Relaxed structures from a DFT study of one W atom on free-standing graphene with a six-atom hole (one ring) whose 6 rim atoms are replaced by O

They can include metastable forms and reference structures, such as a clean host or a free molecule. Learned potentials proposed many of the starting structures, and made any amorphous part.

A slab (C60O6W, net moment 4 μB), relaxed in r2SCAN+rVV10:
67
Lattice="14.7285 0 0 -7.3642 12.7552 0 0 0 14" pbc="T T F"
C 3.67 0.73 5.817
C 6.151 0.734 5.822
C 8.632 0.737 5.826
C 11.116 0.736 5.819
O 2.474 1.437 5.813
C 4.914 1.427 5.818
C 7.391 1.448 5.821
C 9.87 1.431 5.82
O 12.31 1.441 5.806
O 0.027 2.849 5.808
C 2.459 2.826 5.816
C 12.325 2.83 5.808
C 4.926 2.853 5.818
C 7.392 2.854 5.817
C 9.858 2.856 5.814
C -1.183 3.532 5.808
C 1.239 3.53 5.813
C 3.686 3.555 5.819
C 6.153 3.562 5.819
C 8.632 3.563 5.816
C 11.099 3.558 5.811
C -1.202 4.957 5.81
C 1.256 4.955 5.816
C 3.703 4.973 5.825
C 6.16 4.989 5.823
C 8.626 4.99 5.817
C 11.083 4.976 5.811
C -2.422 5.681 5.811
C 0.027 5.678 5.813
C 2.477 5.68 5.825
C 4.941 5.691 5.829
C 7.394 5.709 5.822
C 9.846 5.693 5.815
C -2.425 7.112 5.813
C 0.026 7.094 5.818
C 2.48 7.107 5.84
C 4.946 7.121 5.842
C 7.394 7.126 5.827
C 9.843 7.124 5.816
C -3.662 7.831 5.814
C -1.207 7.816 5.816
C 1.256 7.812 5.834
C 6.168 7.848 5.84
C 8.624 7.847 5.821
C -3.678 9.249 5.815
C -1.215 9.243 5.821
C 6.19 9.277 5.84
C 8.608 9.273 5.82
C -4.903 9.979 5.816
C -2.439 9.953 5.818
C 0.024 9.952 5.835
O 7.398 9.956 5.821
O -4.889 11.368 5.815
C -2.45 11.379 5.821
C 0.026 11.364 5.838
O 4.957 11.379 5.815
C -3.693 12.076 5.817
C -1.212 12.074 5.827
C 1.268 12.08 5.843
C 3.755 12.085 5.832
C 3.723 7.821 5.86
C 1.252 9.238 5.853
C 3.747 9.249 5.909
C 2.49 9.957 5.923
C 4.976 9.988 5.854
C 2.508 11.394 5.862
W 2.972 9.67 8.194

A slab (C60O6W), relaxed in r2SCAN+rVV10:
67
Lattice="14.7285 0 0 -7.3642 12.7552 0 0 0 14" pbc="T T F"
O 12.275 1.445 5.808
O 4.91 11.312 5.808
C 3.621 0.706 5.884
C 6.101 0.708 5.908
O 2.424 1.412 5.877
C 4.865 1.401 5.892
C 7.345 1.421 5.922
O -0.024 2.833 5.869
C 2.407 2.803 5.876
C 4.874 2.83 5.886
C 7.341 2.832 5.898
C 9.803 2.833 5.915
C 12.282 2.817 5.888
C -1.231 3.523 5.88
C 1.189 3.508 5.872
C 3.635 3.53 5.88
C 6.099 3.538 5.886
C 8.574 3.542 5.889
C 11.051 3.539 5.911
C -1.25 4.942 5.879
C 1.206 4.936 5.874
C 3.651 4.949 5.88
C 6.107 4.963 5.877
C 8.573 4.967 5.88
C 11.032 4.953 5.899
C -2.473 5.662 5.885
C -0.02 5.66 5.874
C 2.427 5.657 5.88
C 4.887 5.665 5.879
C 7.341 5.682 5.875
C 9.793 5.67 5.888
C -2.477 7.091 5.88
C -0.023 7.074 5.875
C 2.429 7.086 5.887
C 4.891 7.094 5.883
C 7.344 7.096 5.874
C 9.791 7.099 5.881
C -3.713 7.807 5.88
C -1.257 7.793 5.877
C 1.209 7.789 5.878
C 3.668 7.803 5.897
C 6.114 7.814 5.878
C 8.571 7.821 5.875
C -3.729 9.226 5.88
C -1.266 9.218 5.885
C 1.21 9.214 5.888
C 3.687 9.217 5.909
C 6.133 9.233 5.879
C 8.553 9.248 5.872
C -2.49 9.926 5.886
C -0.023 9.925 5.897
C 2.439 9.923 5.915
C 4.917 9.939 5.887
O 7.34 9.923 5.868
C -4.957 9.954 5.876
O -4.94 11.344 5.877
C -0.02 11.335 5.922
C -2.499 11.355 5.892
C -1.263 12.049 5.908
C -3.743 12.051 5.884
C 8.587 0.72 5.974
C 9.804 1.425 5.994
C 2.44 11.331 5.995
C 1.222 12.036 5.974
C 11.089 0.755 6.231
C 3.725 12.001 6.231
W 11.223 0.001 8.192

A slab (C60O6W, net moment 4 μB), relaxed in r2SCAN+rVV10:
67
Lattice="14.7285 0 0 -7.3642 12.7552 0 0 0 14" pbc="T T F"
O 2.47 1.367 6.147
O 12.307 1.367 6.149
O 0.025 2.779 6.15
O 7.389 9.886 6.146
O -4.894 11.299 6.146
O 4.943 11.298 6.149
C 3.669 0.659 6.157
C 6.148 0.662 6.165
C 8.629 0.662 6.166
C 11.109 0.659 6.16
C 4.912 1.358 6.162
C 7.389 1.375 6.166
C 9.866 1.358 6.164
C 2.456 2.759 6.158
C 4.923 2.783 6.162
C 7.389 2.783 6.165
C 9.855 2.783 6.164
C 12.322 2.76 6.16
C -1.188 3.463 6.16
C 1.238 3.463 6.159
C 3.683 3.486 6.163
C 6.149 3.491 6.164
C 8.629 3.491 6.165
C 11.095 3.486 6.165
C -1.204 4.889 6.165
C 1.254 4.889 6.164
C 3.699 4.905 6.165
C 6.155 4.919 6.165
C 8.622 4.919 6.165
C 11.079 4.905 6.167
C -2.425 5.612 6.167
C 0.025 5.611 6.164
C 2.474 5.612 6.166
C 4.937 5.623 6.165
C 7.389 5.638 6.164
C 9.841 5.623 6.166
C -2.428 7.043 6.166
C 0.025 7.027 6.165
C 2.477 7.043 6.166
C 4.939 7.054 6.165
C 7.389 7.054 6.162
C 9.838 7.054 6.165
C -1.209 7.747 6.165
C 1.258 7.747 6.165
C -3.666 7.761 6.165
C 3.715 7.761 6.165
C 6.16 7.777 6.162
C 8.618 7.777 6.162
C -3.682 9.179 6.162
C -1.215 9.174 6.164
C 1.264 9.174 6.165
C 3.731 9.179 6.163
C 6.176 9.203 6.157
C 8.602 9.203 6.157
C -4.908 9.906 6.157
C -2.441 9.882 6.162
C 0.025 9.883 6.165
C 2.491 9.882 6.163
C 4.958 9.906 6.158
C -2.453 11.308 6.162
C 0.025 11.29 6.165
C 2.502 11.308 6.164
C -3.695 12.007 6.157
C -1.216 12.004 6.164
C 1.265 12.003 6.166
C 3.744 12.007 6.16
W -7.337 12.712 7.854

A slab (C60O6W, net moment 4 μB), relaxed in r2SCAN+rVV10:
67
Lattice="14.7285 0 0 -7.3642 12.7552 0 0 0 14" pbc="T T F"
W 7.381 12.714 6.134
C 6.148 0.662 7.844
C 8.63 0.662 7.844
C 4.912 1.358 7.848
C 7.389 1.375 7.843
C 9.866 1.357 7.847
C 4.923 2.783 7.846
C 7.389 2.783 7.843
C 9.855 2.783 7.846
C 3.683 3.486 7.847
C 6.149 3.491 7.844
C 8.629 3.491 7.843
C 11.095 3.486 7.846
C -1.204 4.889 7.847
C 1.254 4.889 7.847
C 3.699 4.905 7.843
C 6.155 4.919 7.843
C 8.622 4.919 7.843
C 11.079 4.905 7.843
C -2.425 5.612 7.843
C 0.025 5.611 7.847
C 2.474 5.612 7.844
C 4.937 5.623 7.842
C 7.389 5.638 7.843
C 9.841 5.623 7.842
C -2.428 7.043 7.843
C 0.025 7.027 7.844
C 2.477 7.043 7.843
C 4.939 7.054 7.843
C 7.389 7.054 7.846
C 9.838 7.054 7.843
C -1.209 7.747 7.844
C 1.258 7.746 7.844
C -3.666 7.761 7.844
C 3.715 7.761 7.844
C 6.16 7.777 7.847
C 8.618 7.777 7.847
C -3.682 9.179 7.847
C -1.215 9.174 7.845
C 1.264 9.174 7.844
C 3.731 9.179 7.847
C -2.441 9.882 7.847
C 0.025 9.883 7.844
C 2.491 9.882 7.847
C -2.452 11.308 7.848
C 0.025 11.29 7.844
C 2.502 11.308 7.847
C -1.216 12.004 7.845
C 1.265 12.003 7.844
C 3.669 0.659 7.854
C 11.109 0.658 7.853
O 2.471 1.367 7.865
O 12.308 1.367 7.864
O 0.025 2.779 7.866
C 2.456 2.759 7.854
C 12.322 2.759 7.853
C -1.188 3.463 7.853
C 1.238 3.463 7.854
C 6.176 9.203 7.854
C 8.602 9.203 7.854
C -4.908 9.906 7.854
C 4.958 9.906 7.854
O 7.389 9.886 7.865
O -4.894 11.298 7.866
O 4.943 11.299 7.865
C -3.695 12.007 7.854
C 3.745 12.007 7.853
